Relaxed surfaces of ReCu2Cl6 (P-3)

Miller indices refer to the conventional cell with roughly a = 6.2 Å, c = 6.1 Å. A slab's termination, or an adsorbate's site, needn't be the most stable one. Unless it was free, the lattice is the bulk crystal's, which may come from another functional.

A (0001) slab with CO added as an adsorbate (1 C, 24 Cl, 8 Cu, 1 O and 4 Re atoms), relaxed in r2SCAN with the first 18 atoms held:
38
Lattice="6.2942 0 0 0.0259 10.8437 0 0 0 23.3468" pbc="T T F"
Cl 4.359 0.032 6.012
Cl 0.978 1.64 6.015
Cl 4.069 3.731 6.008
Cl 1.225 5.453 6.012
Cl 4.138 7.061 6.015
Cl 0.935 9.153 6.008
Cu 6.278 3.622 6.246
Cu 3.144 9.043 6.246
Re 3.148 5.415 7.401
Re 6.308 10.837 7.401
Cu 3.152 1.787 8.635
Cu 0.018 7.209 8.635
Cl 5.366 1.69 8.794
Cl 2.145 3.767 8.787
Cl 5.079 5.366 8.791
Cl 2.232 7.111 8.794
Cl 5.305 9.189 8.787
Cl 1.945 10.788 8.791
Cl 0.99 1.626 12.038
Cl 4.067 3.709 12.04
Cl 4.367 0.021 12.054
Cl 1.218 5.442 12.058
Cl 4.146 7.047 12.083
Cl 0.938 9.13 12.066
Cu 6.274 3.6 12.206
Cu 3.152 9.036 12.248
Re 6.288 0.001 13.431
Re 3.149 5.377 13.442
Cu 6.298 7.2 14.603
Cl 5.359 1.704 14.802
Cl 2.134 3.708 14.793
Cl 5.064 5.355 14.846
Cl 2.213 7.053 14.849
Cl 5.333 9.199 14.844
Cl 1.978 10.787 14.793
Cu 3.156 1.774 15.608
C 3.175 1.758 17.428
O 3.187 1.742 18.56

A (0001) slab with CO added as an adsorbate (1 C, 24 Cl, 8 Cu, 1 O and 4 Re atoms, net moment 2 μB), relaxed in r2SCAN with the first 18 atoms held:
38
Lattice="6.2942 0 0 0.0259 10.8437 0 0 0 23.3468" pbc="T T F"
Cl 4.359 0.032 6.012
Cl 0.978 1.64 6.015
Cl 4.069 3.731 6.008
Cl 1.225 5.453 6.012
Cl 4.138 7.061 6.015
Cl 0.935 9.153 6.008
Cu 6.278 3.622 6.246
Cu 3.144 9.043 6.246
Re 3.148 5.415 7.401
Re 6.308 10.837 7.401
Cu 3.152 1.787 8.635
Cu 0.018 7.209 8.635
Cl 5.366 1.69 8.794
Cl 2.145 3.767 8.787
Cl 5.079 5.366 8.791
Cl 2.232 7.111 8.794
Cl 5.305 9.189 8.787
Cl 1.945 10.788 8.791
Cl 4.227 3.682 11.839
Cl 1.241 5.174 12.127
Cl 4.027 6.972 12.059
Cl 1.369 1.325 12.331
Cl 4.692 10.739 12.301
Cl 1.199 8.894 12.422
Cu 0.079 3.235 12.502
Cu 3.37 8.803 13.333
Re 3.275 5.188 13.429
Cu 3.416 1.585 13.53
Cu 0.368 6.826 13.843
Re 0.261 10.619 13.88
Cl 5.53 1.937 14.511
Cl 5.356 8.629 14.635
Cl 2.494 3.403 14.743
Cl 5.233 5.223 14.708
Cl 2.524 10.434 14.848
Cl 2.341 6.69 15.008
C 0.069 10.731 15.773
O 6.272 10.776 16.915

A (0001) slab (24 Cl, 8 Cu and 4 Re atoms), relaxed in r2SCAN with the first 18 atoms held:
36
Lattice="6.2942 0 0 0.0259 10.8437 0 0 0 23.3468" pbc="T T F"
Cl 4.359 0.032 6.012
Cl 0.978 1.64 6.015
Cl 4.069 3.731 6.008
Cl 1.225 5.453 6.012
Cl 4.138 7.061 6.015
Cl 0.935 9.153 6.008
Cu 6.278 3.622 6.246
Cu 3.144 9.043 6.246
Re 3.148 5.415 7.401
Re 6.308 10.837 7.401
Cu 3.152 1.787 8.635
Cu 0.018 7.209 8.635
Cl 5.366 1.69 8.794
Cl 2.145 3.767 8.787
Cl 5.079 5.366 8.791
Cl 2.232 7.111 8.794
Cl 5.305 9.189 8.787
Cl 1.945 10.788 8.791
Cl 4.35 0.026 12.043
Cl 0.99 1.627 12.047
Cl 4.063 3.702 12.043
Cl 1.216 5.449 12.044
Cl 4.15 7.047 12.049
Cl 0.93 9.126 12.037
Cu 6.277 3.607 12.202
Cu 3.142 9.026 12.195
Re 3.145 5.4 13.435
Re 6.308 10.821 13.431
Cu 3.152 1.772 14.583
Cu 6.311 7.192 14.589
Cl 5.36 1.662 14.826
Cl 2.156 3.752 14.821
Cl 5.07 5.36 14.823
Cl 2.225 7.085 14.827
Cl 5.316 9.174 14.817
Cl 1.937 10.783 14.821

A (0001) slab (24 Cl, 8 Cu and 4 Re atoms), relaxed in HSE06+D4 with the first 18 atoms held:
36
Lattice="6.2942 0 0 0.0259 10.8437 0 0 0 23.3468" pbc="T T F"
Cl 4.359 0.032 6.012
Cl 0.978 1.64 6.015
Cl 4.069 3.731 6.008
Cl 1.225 5.453 6.012
Cl 4.138 7.061 6.015
Cl 0.935 9.153 6.008
Cu 6.278 3.622 6.246
Cu 3.144 9.043 6.246
Re 3.148 5.415 7.401
Re 6.308 10.837 7.401
Cu 3.152 1.787 8.635
Cu 0.018 7.209 8.635
Cl 5.366 1.69 8.794
Cl 2.145 3.767 8.787
Cl 5.079 5.366 8.791
Cl 2.232 7.111 8.794
Cl 5.305 9.189 8.787
Cl 1.945 10.788 8.791
Cl 4.36 0.066 11.875
Cl 1.017 1.611 11.878
Cl 4.038 3.705 11.873
Cl 1.225 5.487 11.875
Cl 4.177 7.033 11.878
Cl 0.904 9.127 11.873
Cu 6.283 3.612 12.031
Cu 3.148 9.034 12.031
Re 3.148 5.408 13.243
Re 6.308 10.83 13.243
Cu 3.149 1.781 14.36
Cu 6.309 7.203 14.36
Cl 5.39 1.675 14.624
Cl 2.134 3.788 14.62
Cl 5.06 5.338 14.622
Cl 2.256 7.097 14.624
Cl 5.294 9.21 14.62
Cl 1.926 10.76 14.622

A (0001) slab with CO added as an adsorbate (1 C, 24 Cl, 8 Cu, 1 O and 4 Re atoms), relaxed in HSE06+D4 with the first 18 atoms held:
38
Lattice="6.2942 0 0 0.0259 10.8437 0 0 0 23.3468" pbc="T T F"
Cl 4.359 0.032 6.012
Cl 0.978 1.64 6.015
Cl 4.069 3.731 6.008
Cl 1.225 5.453 6.012
Cl 4.138 7.061 6.015
Cl 0.935 9.153 6.008
Cu 6.278 3.622 6.246
Cu 3.144 9.043 6.246
Re 3.148 5.415 7.401
Re 6.308 10.837 7.401
Cu 3.152 1.787 8.635
Cu 0.018 7.209 8.635
Cl 5.366 1.69 8.794
Cl 2.145 3.767 8.787
Cl 5.079 5.366 8.791
Cl 2.232 7.111 8.794
Cl 5.305 9.189 8.787
Cl 1.945 10.788 8.791
Cl 1.021 1.61 11.843
Cl 4.364 0.067 11.861
Cl 4.035 3.702 11.854
Cl 1.219 5.484 11.857
Cl 4.171 7.031 11.884
Cl 0.901 9.124 11.862
Cu 6.276 3.603 11.982
Cu 3.149 9.041 12.025
Re 6.285 0.005 13.211
Re 3.141 5.386 13.225
Cu 6.285 7.209 14.319
Cl 5.402 1.714 14.575
Cl 2.1 3.749 14.566
Cl 5.042 5.332 14.622
Cl 2.233 7.069 14.615
Cl 5.303 9.233 14.615
Cl 1.961 10.75 14.559
Cu 3.152 1.777 15.297
C 3.164 1.757 17.164
O 3.163 1.733 18.287
